Relaxed structures from a DFT study of these cases:
- Ti on Al's site in Mo3Al (Pm-3n)
- Ti on Mo's site in Mo3Al (Pm-3n)

They can include metastable forms and reference structures, such as a clean host or a free molecule. Learned potentials proposed many of the starting structures, and made any amorphous part.

A periodic cell (Al53Mo162Ti), relaxed in r2SCAN:
216
Lattice="14.8408 0 0 0 14.8408 0 0 0 14.8408" pbc="T T T"
Ti 0 0 0
Al 4.967 0 0
Al 9.874 0 0
Mo 2.492 1.233 0
Mo 7.42 1.239 0
Mo 12.349 1.233 0
Mo 2.466 3.71 0
Mo 7.42 3.713 0
Mo 12.375 3.71 0
Al 4.945 4.948 0
Al 9.895 4.948 0
Al 0 4.967 0
Mo 2.476 6.186 0
Mo 7.42 6.184 0
Mo 12.365 6.186 0
Mo 2.476 8.655 0
Mo 7.42 8.657 0
Mo 12.365 8.655 0
Al 0 9.874 0
Al 4.945 9.893 0
Al 9.895 9.893 0
Mo 2.466 11.13 0
Mo 7.42 11.128 0
Mo 12.375 11.13 0
Mo 2.492 13.608 0
Mo 7.42 13.602 0
Mo 12.349 13.608 0
Mo 0 2.492 1.233
Mo 4.95 2.478 1.237
Mo 9.891 2.478 1.237
Mo 0 7.42 1.239
Mo 4.946 7.42 1.237
Mo 9.894 7.42 1.237
Mo 0 12.349 1.233
Mo 4.95 12.363 1.237
Mo 9.891 12.363 1.237
Mo 1.233 0 2.492
Mo 3.71 0 2.466
Mo 6.186 0 2.476
Mo 8.655 0 2.476
Mo 11.13 0 2.466
Mo 13.608 0 2.492
Al 2.475 2.475 2.475
Al 7.42 2.475 2.472
Al 12.365 2.475 2.475
Mo 3.709 4.948 2.474
Mo 6.184 4.948 2.473
Mo 8.657 4.948 2.473
Mo 11.132 4.948 2.474
Mo 1.237 4.95 2.478
Mo 13.603 4.95 2.478
Al 2.472 7.42 2.475
Al 7.42 7.42 2.474
Al 12.368 7.42 2.475
Mo 1.237 9.891 2.478
Mo 3.709 9.893 2.474
Mo 6.184 9.893 2.473
Mo 8.657 9.893 2.473
Mo 11.132 9.893 2.474
Mo 13.603 9.891 2.478
Al 2.475 12.365 2.475
Al 7.42 12.366 2.472
Al 12.365 12.365 2.475
Mo 0 2.466 3.71
Mo 4.948 2.474 3.709
Mo 9.893 2.474 3.709
Mo 0 7.42 3.713
Mo 4.946 7.42 3.711
Mo 9.895 7.42 3.711
Mo 0 12.375 3.71
Mo 4.948 12.367 3.709
Mo 9.893 12.367 3.709
Al 4.948 0 4.945
Al 9.893 0 4.945
Mo 7.42 1.237 4.946
Mo 2.474 3.709 4.948
Mo 7.42 3.711 4.946
Mo 12.367 3.709 4.948
Al 0 4.945 4.948
Al 4.947 4.947 4.947
Al 9.894 4.947 4.947
Mo 2.473 6.184 4.948
Mo 7.42 6.184 4.948
Mo 12.368 6.184 4.948
Mo 2.473 8.657 4.948
Mo 7.42 8.657 4.948
Mo 12.368 8.657 4.948
Al 0 9.895 4.948
Al 4.947 9.894 4.947
Al 9.894 9.894 4.947
Mo 2.474 11.132 4.948
Mo 7.42 11.13 4.946
Mo 12.367 11.132 4.948
Mo 7.42 13.604 4.946
Al 0 0 4.967
Mo 2.478 1.237 4.95
Mo 12.363 1.237 4.95
Mo 2.478 13.603 4.95
Mo 12.363 13.603 4.95
Mo 0 2.476 6.186
Mo 4.948 2.473 6.184
Mo 9.893 2.473 6.184
Mo 0 7.42 6.184
Mo 4.948 7.42 6.184
Mo 9.893 7.42 6.184
Mo 0 12.365 6.186
Mo 4.948 12.368 6.184
Mo 9.893 12.368 6.184
Mo 1.239 0 7.42
Mo 3.713 0 7.42
Mo 6.184 0 7.42
Mo 8.657 0 7.42
Mo 11.128 0 7.42
Mo 13.602 0 7.42
Al 2.475 2.472 7.42
Al 7.42 2.474 7.42
Al 12.366 2.472 7.42
Mo 1.237 4.946 7.42
Mo 3.711 4.946 7.42
Mo 6.184 4.948 7.42
Mo 8.657 4.948 7.42
Mo 11.13 4.946 7.42
Mo 13.604 4.946 7.42
Al 2.474 7.42 7.42
Al 7.42 7.42 7.42
Al 12.366 7.42 7.42
Mo 1.237 9.894 7.42
Mo 3.711 9.895 7.42
Mo 6.184 9.893 7.42
Mo 8.657 9.893 7.42
Mo 11.13 9.895 7.42
Mo 13.604 9.894 7.42
Al 2.475 12.368 7.42
Al 7.42 12.366 7.42
Al 12.366 12.368 7.42
Mo 0 2.476 8.655
Mo 4.948 2.473 8.657
Mo 9.893 2.473 8.657
Mo 0 7.42 8.657
Mo 4.948 7.42 8.657
Mo 9.893 7.42 8.657
Mo 0 12.365 8.655
Mo 4.948 12.368 8.657
Mo 9.893 12.368 8.657
Al 0 0 9.874
Al 4.948 0 9.895
Al 9.893 0 9.895
Mo 2.478 1.237 9.891
Mo 7.42 1.237 9.894
Mo 12.363 1.237 9.891
Mo 2.474 3.709 9.893
Mo 7.42 3.711 9.895
Mo 12.367 3.709 9.893
Al 0 4.945 9.893
Al 4.947 4.947 9.894
Al 9.894 4.947 9.894
Mo 2.473 6.184 9.893
Mo 7.42 6.184 9.893
Mo 12.368 6.184 9.893
Mo 2.473 8.657 9.893
Mo 7.42 8.657 9.893
Mo 12.368 8.657 9.893
Al 0 9.895 9.893
Al 4.947 9.894 9.894
Al 9.894 9.894 9.894
Mo 2.474 11.132 9.893
Mo 7.42 11.13 9.895
Mo 12.367 11.132 9.893
Mo 2.478 13.603 9.891
Mo 7.42 13.604 9.894
Mo 12.363 13.603 9.891
Mo 0 2.466 11.13
Mo 4.948 2.474 11.132
Mo 9.893 2.474 11.132
Mo 0 7.42 11.128
Mo 4.946 7.42 11.13
Mo 9.895 7.42 11.13
Mo 0 12.375 11.13
Mo 4.948 12.367 11.132
Mo 9.893 12.367 11.132
Mo 1.233 0 12.349
Mo 13.608 0 12.349
Mo 3.71 0 12.375
Mo 6.186 0 12.365
Mo 8.655 0 12.365
Mo 11.13 0 12.375
Al 2.475 2.475 12.365
Al 7.42 2.475 12.368
Al 12.365 2.475 12.365
Mo 3.709 4.948 12.367
Mo 6.184 4.948 12.368
Mo 8.657 4.948 12.368
Mo 11.132 4.948 12.367
Mo 1.237 4.95 12.363
Mo 13.603 4.95 12.363
Al 2.472 7.42 12.366
Al 7.42 7.42 12.366
Al 12.368 7.42 12.366
Mo 1.237 9.891 12.363
Mo 3.709 9.893 12.367
Mo 6.184 9.893 12.368
Mo 8.657 9.893 12.368
Mo 11.132 9.893 12.367
Mo 13.603 9.891 12.363
Al 2.475 12.365 12.365
Al 7.42 12.366 12.368
Al 12.365 12.365 12.365
Mo 0 2.492 13.608
Mo 4.95 2.478 13.603
Mo 9.891 2.478 13.603
Mo 0 7.42 13.602
Mo 4.946 7.42 13.604
Mo 9.894 7.42 13.604
Mo 0 12.349 13.608
Mo 4.95 12.363 13.603
Mo 9.891 12.363 13.603

A periodic cell (Al54Mo161Ti), relaxed in r2SCAN:
216
Lattice="14.8408 0 0 0 14.8408 0 0 0 14.8408" pbc="T T T"
Al 0.005 0 0.004
Al 4.947 0 0
Al 9.899 0 0.002
Mo 7.421 1.237 0.002
Mo 2.473 3.715 -0.001
Mo 7.421 3.71 0
Mo 12.364 3.711 -0.001
Al -0.001 4.947 0
Al 4.947 4.947 0
Al 9.893 4.947 0
Mo 2.473 6.184 0
Mo 7.42 6.184 0
Mo 12.367 6.184 0
Mo 2.473 8.657 0
Mo 7.42 8.657 0
Mo 12.367 8.657 0
Al -0.001 9.894 0
Al 4.947 9.894 0
Al 9.893 9.894 0
Mo 2.473 11.126 -0.001
Mo 7.421 11.131 0
Mo 12.364 11.13 -0.001
Mo 7.421 13.604 0.002
Mo 4.943 2.476 1.234
Mo 9.893 2.472 1.237
Mo 14.834 2.476 1.235
Mo 0 7.42 1.236
Mo 4.946 7.42 1.237
Mo 9.893 7.42 1.237
Mo 4.943 12.365 1.234
Mo 9.893 12.369 1.237
Mo 14.834 12.365 1.235
Ti 1.237 0 2.473
Mo 3.712 0 2.473
Mo 6.173 0 2.473
Mo 8.657 0 2.473
Mo 11.142 0 2.473
Mo 13.603 0 2.473
Al 2.468 2.469 2.473
Al 7.415 2.471 2.473
Al 12.367 2.473 2.473
Mo 1.234 4.947 2.473
Mo 3.71 4.946 2.473
Mo 6.183 4.949 2.473
Mo 8.656 4.946 2.473
Mo 11.129 4.947 2.473
Mo 13.602 4.952 2.473
Al 2.474 7.42 2.473
Al 7.42 7.42 2.473
Al 12.366 7.42 2.473
Mo 1.234 9.894 2.473
Mo 3.71 9.895 2.473
Mo 6.183 9.892 2.473
Mo 8.656 9.895 2.473
Mo 11.129 9.893 2.473
Mo 13.602 9.889 2.473
Al 2.468 12.372 2.473
Al 7.415 12.369 2.473
Al 12.367 12.367 2.473
Mo 4.943 2.476 3.713
Mo 9.893 2.472 3.71
Mo 14.834 2.476 3.712
Mo 0 7.42 3.711
Mo 4.946 7.42 3.71
Mo 9.893 7.42 3.71
Mo 4.943 12.365 3.713
Mo 9.893 12.369 3.71
Mo 14.834 12.365 3.712
Al 0.005 0 4.943
Al 4.947 0 4.947
Al 9.899 0 4.945
Mo 2.48 1.238 4.949
Mo 7.421 1.237 4.945
Mo 12.371 1.239 4.949
Mo 2.473 3.715 4.948
Mo 7.421 3.71 4.947
Mo 12.364 3.711 4.948
Al -0.001 4.947 4.947
Al 4.947 4.947 4.947
Al 9.893 4.947 4.947
Mo 2.473 6.184 4.947
Mo 7.42 6.184 4.947
Mo 12.367 6.184 4.947
Mo 2.473 8.657 4.947
Mo 7.42 8.657 4.947
Mo 12.367 8.657 4.947
Al -0.001 9.894 4.947
Al 4.947 9.894 4.947
Al 9.893 9.894 4.947
Mo 2.473 11.126 4.948
Mo 7.421 11.131 4.947
Mo 12.364 11.13 4.948
Mo 2.48 13.602 4.949
Mo 7.421 13.604 4.945
Mo 12.371 13.601 4.949
Mo 0.001 2.474 6.189
Mo 4.95 2.474 6.184
Mo 9.893 2.473 6.183
Mo 0 7.42 6.184
Mo 4.946 7.42 6.184
Mo 9.893 7.42 6.184
Mo 0.001 12.367 6.189
Mo 4.95 12.366 6.184
Mo 9.893 12.367 6.183
Mo 1.24 0 7.421
Mo 3.712 0 7.425
Mo 6.185 0 7.421
Mo 8.658 0 7.419
Mo 11.132 0 7.422
Mo 13.604 0 7.419
Al 2.474 2.473 7.42
Al 7.421 2.473 7.42
Al 12.367 2.474 7.421
Mo 1.237 4.946 7.42
Mo 3.71 4.947 7.42
Mo 6.184 4.947 7.421
Mo 8.657 4.947 7.42
Mo 11.13 4.947 7.421
Mo 13.604 4.947 7.421
Al 2.473 7.42 7.421
Al 7.42 7.42 7.42
Al 12.367 7.42 7.42
Mo 1.237 9.894 7.42
Mo 3.71 9.893 7.42
Mo 6.184 9.894 7.421
Mo 8.657 9.894 7.42
Mo 11.13 9.893 7.421
Mo 13.604 9.894 7.421
Al 2.474 12.368 7.42
Al 7.421 12.367 7.42
Al 12.367 12.367 7.421
Mo 0.001 2.474 8.657
Mo 4.947 2.474 8.657
Mo 9.894 2.473 8.657
Mo 0 7.42 8.657
Mo 4.947 7.42 8.657
Mo 9.894 7.42 8.657
Mo 0.001 12.367 8.657
Mo 4.947 12.367 8.657
Mo 9.894 12.367 8.657
Al 0 0 9.894
Al 4.948 0 9.894
Al 9.894 0 9.894
Mo 2.473 1.237 9.894
Mo 7.421 1.237 9.894
Mo 12.368 1.236 9.894
Mo 2.474 3.71 9.894
Mo 7.421 3.71 9.894
Mo 12.368 3.71 9.894
Al 0.001 4.947 9.894
Al 4.947 4.947 9.894
Al 9.894 4.947 9.894
Mo 2.474 6.184 9.894
Mo 7.42 6.184 9.894
Mo 12.367 6.184 9.894
Mo 2.474 8.657 9.894
Mo 7.42 8.657 9.894
Mo 12.367 8.657 9.894
Al 0.001 9.893 9.894
Al 4.947 9.894 9.894
Al 9.894 9.894 9.894
Mo 2.474 11.13 9.894
Mo 7.421 11.131 9.894
Mo 12.368 11.131 9.894
Mo 2.473 13.604 9.894
Mo 7.421 13.604 9.894
Mo 12.368 13.604 9.894
Mo 0.001 2.474 11.131
Mo 4.947 2.474 11.13
Mo 9.894 2.473 11.13
Mo 0 7.42 11.13
Mo 4.947 7.42 11.131
Mo 9.894 7.42 11.131
Mo 0.001 12.367 11.131
Mo 4.947 12.367 11.13
Mo 9.894 12.367 11.13
Mo 1.24 0 12.367
Mo 3.712 0 12.362
Mo 6.185 0 12.367
Mo 8.658 0 12.369
Mo 11.132 0 12.365
Mo 13.604 0 12.369
Al 2.474 2.473 12.368
Al 7.421 2.473 12.368
Al 12.367 2.474 12.367
Mo 1.237 4.946 12.368
Mo 3.71 4.947 12.367
Mo 6.184 4.947 12.367
Mo 8.657 4.947 12.367
Mo 11.13 4.947 12.367
Mo 13.604 4.947 12.367
Al 2.473 7.42 12.367
Al 7.42 7.42 12.367
Al 12.367 7.42 12.367
Mo 1.237 9.894 12.368
Mo 3.71 9.893 12.367
Mo 6.184 9.894 12.367
Mo 8.657 9.894 12.367
Mo 11.13 9.893 12.367
Mo 13.604 9.894 12.367
Al 2.474 12.368 12.368
Al 7.421 12.367 12.368
Al 12.367 12.367 12.367
Mo 0.001 2.474 13.599
Mo 4.95 2.474 13.603
Mo 9.893 2.473 13.604
Mo 0 7.42 13.604
Mo 4.946 7.42 13.604
Mo 9.893 7.42 13.604
Mo 0.001 12.367 13.599
Mo 4.95 12.366 13.603
Mo 9.893 12.367 13.604
Mo 2.48 1.238 14.838
Mo 12.371 1.239 14.838
Mo 2.48 13.602 14.838
Mo 12.371 13.601 14.838
